Relaxed crystal structures

In4Sb3Se (I-42m), relaxed in r2SCAN+rVV10:
{"group": "I-42m", "cell": {"a": 6.535, "c": 12.913}, "sites": [["In", "8i", 0.2453, 0.2453, 0.3772], ["Sb", "2a", 0, 0, 0], ["Sb", "4d", 0, 0.5, 0.25], ["Se", "2b", 0, 0, 0.5]]}

Sc4Te3Se (Cmmm), relaxed in r2SCAN+rVV10:
{"group": "Cmmm", "cell": {"a": 8.149, "b": 11.535, "c": 4.074}, "sites": [["Sc", "4g", 0.2183, 0, 0], ["Sc", "4j", 0, 0.2306, 0.5], ["Te", "2c", 0.5, 0, 0.5], ["Te", "4e", 0.25, 0.25, 0], ["Se", "2d", 0, 0, 0.5]]}

Th4As3Se (Pmmm), relaxed in r2SCAN+rVV10:
{"group": "Pmmm", "cell": {"a": 4.228, "b": 5.976, "c": 8.444}, "sites": [["Th", "1a", 0, 0, 0], ["Th", "1c", 0, 0, 0.5], ["Th", "2t", 0.5, 0.5, 0.2458], ["As", "1e", 0, 0.5, 0], ["As", "2s", 0.5, 0, 0.2506], ["Se", "1g", 0, 0.5, 0.5]]}

La4As3Se (I4/mmm), relaxed in r2SCAN+rVV10:
{"group": "I4/mmm", "cell": {"a": 6.149, "c": 12.294}, "sites": [["La", "4c", 0, 0.5, 0], ["La", "4e", 0, 0, 0.2465], ["As", "2a", 0, 0, 0], ["As", "4d", 0, 0.5, 0.25], ["Se", "2b", 0, 0, 0.5]]}

Y4As3Se (I4/mmm), relaxed in r2SCAN+rVV10:
{"group": "I4/mmm", "cell": {"a": 5.785, "c": 11.568}, "sites": [["Y", "4c", 0, 0.5, 0], ["Y", "4e", 0, 0, 0.2456], ["As", "2a", 0, 0, 0], ["As", "4d", 0, 0.5, 0.25], ["Se", "2b", 0, 0, 0.5]]}

Th4Ge3Se (I4/mmm), relaxed in r2SCAN+rVV10:
{"group": "I4/mmm", "cell": {"a": 6.036, "c": 12.108}, "sites": [["Th", "4c", 0, 0.5, 0], ["Th", "4e", 0, 0, 0.2454], ["Ge", "2a", 0, 0, 0], ["Ge", "4d", 0, 0.5, 0.25], ["Se", "2b", 0, 0, 0.5]]}
